Relaxed surfaces of AlNO4 (I-4)

Miller indices refer to the conventional cell with roughly a = 12.4 Å, c = 3.8 Å. A slab's termination, or an adsorbate's site, needn't be the most stable one. Unless it was free, the lattice is the bulk crystal's, which may come from another functional.

A (110) slab (8 Al, 8 N and 32 O atoms), relaxed in r2SCAN+rVV10:
48
Lattice="3.6381 0 0 1.8191 8.499 0 0 0 31.0384" pbc="T T F"
O 3.526 1.717 6.829
N 3.58 1.262 7.926
O 2.895 0.2 8.216
O 0.689 1.821 8.819
O 2.139 4.171 9.32
O 4.754 6.06 9.385
N 1.94 5.203 9.886
Al 4.564 7.876 9.903
O 2.745 7.96 10.118
Al 0.865 1.358 10.639
O 2.686 1.139 10.746
O 2.535 5.44 11.005
O 0.731 3.035 11.516
O 4.503 7.333 11.789
Al 2.683 7.12 11.885
O 0.925 0.511 12.417
Al 2.744 0.609 12.633
N 3.775 3.274 12.637
O 2.943 2.426 13.131
O 3.984 4.303 13.206
O 2.485 6.621 13.702
O 4.696 8.236 14.312
N 1.654 7.116 14.552
O 1.448 1.951 15.457
O 1.448 6.548 15.582
N 1.654 1.383 16.487
O 1.058 0.263 16.727
O 2.485 1.878 17.336
O 3.984 4.196 17.832
O 2.943 6.073 17.907
N 3.775 5.225 18.401
Al 2.744 7.89 18.406
O 4.563 7.989 18.622
O 0.864 1.166 19.25
Al 2.683 1.379 19.153
O 4.369 5.464 19.523
O 2.535 3.059 20.034
O 2.686 7.36 20.292
Al 4.504 7.141 20.399
O 2.745 0.539 20.921
Al 0.926 0.623 21.135
N 1.94 3.296 21.152
O 1.116 2.439 21.654
O 2.139 4.328 21.719
O 4.328 6.678 22.219
O 2.895 8.299 22.823
N 3.58 7.237 23.113
O 3.526 6.782 24.209

A (120) slab (16 Al, 16 N and 64 O atoms), relaxed in r2SCAN+rVV10:
96
Lattice="3.6381 0 0 0 26.8763 0 0 0 28.9265" pbc="T T F"
O 3.535 2.908 6.671
O 3.631 23.063 7.417
O 2.897 1.047 7.536
N 3.584 2.146 7.581
O 2.909 25.034 7.879
N 3.625 23.992 8.159
O 0.689 2.412 8.605
Al 2.745 26.622 8.89
O 0.925 26.646 9.127
O 0.695 23.954 9.242
O 1.718 11.12 9.459
O 2.111 4.563 9.838
O 2.686 1.173 10.233
Al 0.866 1.414 10.196
O 1.085 9.233 10.27
N 1.77 10.33 10.346
O 1.121 6.35 10.507
Al 0.863 25.311 10.547
O 2.682 25.537 10.532
N 1.933 5.366 10.704
O 2.516 10.566 11.375
O 0.73 2.747 11.54
O 0.926 0.066 11.637
Al 0.934 7.897 11.592
O 2.54 5.231 11.833
O 2.753 7.908 11.822
Al 2.745 0.095 11.868
O 0.675 24.269 12.125
O 3.517 19.263 12.238
O 0.279 12.682 12.617
N 0.137 2.634 12.681
O 2.944 1.675 12.895
Al 2.691 9.528 12.939
O 0.873 9.289 12.968
O 2.902 17.365 13.038
N 3.581 18.466 13.118
N 3.502 24.493 13.102
Al 2.691 6.529 13.219
O 0.873 6.768 13.192
O 2.896 25.627 13.207
O 2.94 14.478 13.277
O 0.346 3.441 13.536
N 0.108 13.491 13.478
O 3.322 23.65 13.928
O 0.696 18.697 14.142
O 2.753 8.15 14.337
O 2.537 10.83 14.32
Al 2.753 16.028 14.359
Al 0.934 8.161 14.567
O 0.718 13.359 14.607
O 0.934 16.039 14.59
O 2.515 5.491 14.785
O 1.503 0.539 14.998
N 1.927 10.698 15.448
O 2.165 20.748 15.391
O 1.121 9.711 15.649
O 2.692 17.421 15.735
Al 0.872 17.66 15.708
O 1.077 25.438 15.719
N 1.762 5.722 15.809
N 1.683 26.572 15.825
O 1.083 6.824 15.889
Al 0.872 14.661 15.987
O 2.692 14.899 15.959
O 1.125 22.514 16.032
N 1.957 21.555 16.246
O 2.098 11.507 16.309
O 1.697 4.926 16.689
O 2.494 26.796 16.802
O 0.934 16.281 17.104
O 0.721 18.958 17.093
Al 0.926 24.094 17.059
Al 2.753 16.292 17.335
O 2.745 24.122 17.289
O 2.549 21.441 17.387
O 0.697 13.623 17.552
N 0.114 18.823 18.223
O 2.94 17.839 18.42
O 0.863 25.528 18.394
Al 2.682 25.754 18.379
N 3.589 13.858 18.581
O 2.904 14.956 18.656
Al 2.685 22.774 18.73
O 0.867 23.016 18.693
O 0.292 19.626 19.088
O 3.537 13.069 19.467
O 2.515 0.234 19.684
O 2.744 24.42 19.8
Al 0.926 24.443 20.037
O 2.508 21.777 20.321
N 1.806 0.197 20.768
O 1.09 26.031 21.048
N 1.765 22.043 21.345
O 1.078 23.142 21.39
O 1.812 1.125 21.509
O 1.716 21.281 22.255

A (100) slab (8 Al, 8 N and 32 O atoms), relaxed in r2SCAN+rVV10:
48
Lattice="3.6381 0 0 0 12.0195 0 0 0 28.7825" pbc="T T F"
O 0.009 10.102 7.001
N 0.003 10.587 8.086
O 0.713 11.644 8.321
O 2.926 10.054 9.025
O 0.727 2.343 9.364
O 0.098 4.396 9.473
N 0.043 3.295 9.918
Al 0.876 0.56 9.955
O 2.696 0.471 10.176
Al 2.758 10.648 10.812
O 2.934 3.052 10.944
O 0.939 10.855 10.903
O 2.944 8.99 11.723
O 0.935 1.197 11.809
Al 2.756 1.428 11.889
O 2.695 11.583 12.536
N 0.114 8.734 12.695
Al 0.876 11.501 12.753
O 1.459 4.343 12.994
O 0.288 7.603 13.038
O 0.724 9.688 13.314
O 2.889 1.979 13.7
N 1.665 4.661 14.126
O 0.677 0.4 14.399
O 2.496 5.61 14.384
N 3.484 1.349 14.656
O 1.07 4.03 15.083
O 2.543 8.342 15.469
O 2.107 10.426 15.744
O 3.278 1.666 15.789
Al 2.695 6.528 16.029
N 1.933 9.295 16.087
O 0.876 6.446 16.247
Al 0.937 4.581 16.894
O 2.754 4.813 16.974
O 1.125 9.039 17.06
O 1.115 2.957 17.838
O 2.759 7.175 17.879
Al 0.939 7.382 17.971
O 0.877 5.539 18.607
Al 2.695 5.449 18.827
N 1.862 2.715 18.864
O 1.917 1.614 19.31
O 2.546 3.666 19.419
O 1.107 7.975 19.757
O 2.532 6.385 20.461
N 1.822 7.442 20.696
O 1.828 7.928 21.781

A (130) slab (12 Al, 12 N and 48 O atoms), relaxed in r2SCAN+rVV10:
72
Lattice="3.6381 0 0 1.8191 19.0044 0 0 0 28.8651" pbc="T T F"
O 3.627 8.111 7.097
O 3.541 14.87 7.353
O 2.911 9.995 7.843
O 2.9 12.902 7.934
N 3.625 8.922 7.966
N 3.588 13.982 8.141
O 4.336 8.725 9.03
Al 2.748 11.415 9.08
O 4.33 14.093 9.194
O 4.566 11.403 9.317
Al 4.504 9.872 10.522
O 2.685 10.098 10.541
O 2.689 12.626 10.62
Al 4.507 12.87 10.619
O 2.107 16.044 10.721
O 3.533 3.603 11.322
O 4.771 17.724 11.64
N 1.938 16.717 11.692
O 2.913 1.609 11.834
O 4.567 11.322 11.844
O 4.317 8.605 11.926
N 3.594 2.685 12.075
Al 2.748 11.316 12.076
O 4.372 13.989 12.145
O 2.55 16.42 12.788
Al 2.764 0.091 12.942
N 3.508 8.682 12.928
O 0.707 2.762 13.123
O 0.945 0.067 13.171
O 2.899 9.786 13.199
O 2.948 12.726 13.326
N 3.777 13.709 13.256
O 3.334 7.727 13.623
O 3.983 14.382 14.22
Al 2.702 17.501 14.348
O 4.522 17.741 14.356
O 2.703 1.263 14.509
Al 0.883 1.503 14.517
O 2.164 4.622 14.645
O 1.515 11.278 15.242
O 1.129 6.278 15.539
N 1.958 5.296 15.609
O 1.08 9.218 15.666
O 2.526 16.242 15.742
O 2.764 18.937 15.694
N 1.689 10.322 15.937
Al 4.583 18.914 15.923
O 0.731 2.584 16.077
O 2.553 5.015 16.72
Al 0.929 7.688 16.789
N 1.775 16.319 16.79
O 2.498 10.4 16.939
O 2.748 7.682 17.021
O 4.732 17.395 17.031
O 2.951 1.281 17.225
N 3.757 2.287 17.173
O 1.714 15.402 17.544
O 0.288 2.961 18.144
Al 2.688 6.135 18.246
O 0.87 6.379 18.245
O 0.866 8.907 18.324
Al 2.685 9.133 18.343
O 2.747 7.601 19.548
O 2.511 4.911 19.671
Al 0.929 7.589 19.786
O 2.517 10.28 19.835
N 1.769 5.023 20.724
O 1.081 6.102 20.931
N 1.806 10.083 20.899
O 1.092 9.009 21.022
O 1.722 4.134 21.512
O 1.808 10.893 21.768
